Relaxed surfaces of RbTi3N4 (R-3m)

Miller indices refer to the conventional cell with roughly a = 3.1 Å, c = 34.5 Å. A slab's termination, or an adsorbate's site, needn't be the most stable one. Unless it was free, the lattice is the bulk crystal's, which may come from another functional.

A (0001) slab (8 N, 2 Rb and 6 Ti atoms), relaxed in r2SCAN with the first 6 atoms held:
16
Lattice="3.0463 0 0 0 5.2764 0 0 0 27.4078" pbc="T T F"
N 0 0 12.505
N 1.523 2.638 12.505
Ti 1.523 0.879 13.704
Ti 0 3.518 13.704
N 0 1.759 14.903
N 1.523 4.397 14.903
Rb 0 5.232 8.055
N 1.523 0.866 10.225
N 0 3.528 10.255
Ti 0 1.771 11.086
Ti 1.523 4.384 11.155
Ti 1.523 2.652 16.253
Ti 0 5.264 16.322
N 1.523 0.893 17.183
N 0 3.507 17.153
Rb 0 1.803 19.352

A (01-18) slab (20 N, 5 Rb and 15 Ti atoms), relaxed in r2SCAN:
40
Lattice="3.0463 0 0 0 13.4878 0 0 0 25.7755" pbc="T T F"
Rb 1.523 6.777 7.615
N 0 4.064 7.92
Ti 1.523 2.983 8.284
N 0 1.228 8.411
N 0 11.912 8.604
Ti 1.523 13.367 8.645
N 0 9.108 8.735
Ti 1.523 10.36 8.821
N 1.523 2.869 10.247
Rb 0 5.356 10.419
Ti 0 1.645 10.536
N 1.523 13.486 10.587
Ti 0 8.841 10.792
N 1.523 10.482 10.772
Ti 0 11.968 10.76
N 1.523 7.632 10.999
N 0 1.46 12.515
Ti 1.523 0.219 12.761
N 0 12.109 12.838
Rb 1.523 3.855 12.888
N 0 9.089 12.937
Ti 1.523 10.599 12.888
Ti 1.523 7.491 13.014
N 0 6.251 13.26
N 1.523 0.079 14.776
Ti 0 9.23 15.016
N 1.523 10.716 15.003
Ti 0 12.358 14.983
Ti 0 6.066 15.239
N 1.523 7.712 15.188
Rb 0 2.355 15.357
N 1.523 4.842 15.529
Ti 1.523 10.838 16.955
N 0 12.091 17.041
Ti 1.523 7.832 17.13
N 0 9.287 17.172
N 0 6.483 17.365
Ti 1.523 4.728 17.492
N 0 3.647 17.855
Rb 1.523 0.934 18.161

A (0 1 -1 11) slab (24 N, 6 Rb and 18 Ti atoms), relaxed in r2SCAN with the first 16 atoms held:
48
Lattice="3.0463 0 0 1.5232 15.0334 0 0 0 27.2989" pbc="T T F"
Ti 1.523 1.645 11.989
N 3.046 0.365 12.061
N 3.046 3.242 12.182
Ti 1.523 4.726 12.281
N 3.046 6.209 12.379
N 3.046 9.087 12.5
Ti 1.523 7.806 12.572
Rb 1.523 11.394 13.29
Ti 1.523 14.981 14.008
N 3.046 13.7 14.081
N 1.523 1.544 14.202
Ti 3.046 3.028 14.3
N 1.523 4.512 14.399
N 1.523 7.389 14.52
Ti 3.046 6.108 14.592
Rb 3.046 9.696 15.31
N 3.046 3.834 8.063
Rb 3.046 0.049 8.183
Ti 1.523 5.035 8.222
N 3.046 6.629 8.215
N 3.046 12.333 8.332
N 3.046 9.449 8.423
Ti 1.523 8.075 8.452
Ti 1.523 11.215 8.551
Ti 3.046 3.216 9.919
N 1.523 1.999 10.015
N 1.523 4.893 10.183
Ti 3.046 6.39 10.329
N 1.523 7.907 10.387
N 1.523 10.822 10.485
Ti 3.046 9.574 10.586
Rb 3.046 13.327 11
Ti 3.046 13.249 15.974
N 1.523 12.005 16.059
Ti 1.523 1.357 16.244
N 1.523 14.877 16.188
N 3.046 2.851 16.396
N 3.046 5.719 16.582
Ti 1.523 4.516 16.678
Rb 1.523 7.961 18.01
Ti 1.523 11.59 17.971
N 3.046 10.467 18.12
Ti 1.523 14.693 18.128
N 3.046 13.333 18.152
Ti 3.046 2.621 18.327
N 1.523 1.108 18.379
N 1.523 3.891 18.618
Rb 3.046 5.101 20.618
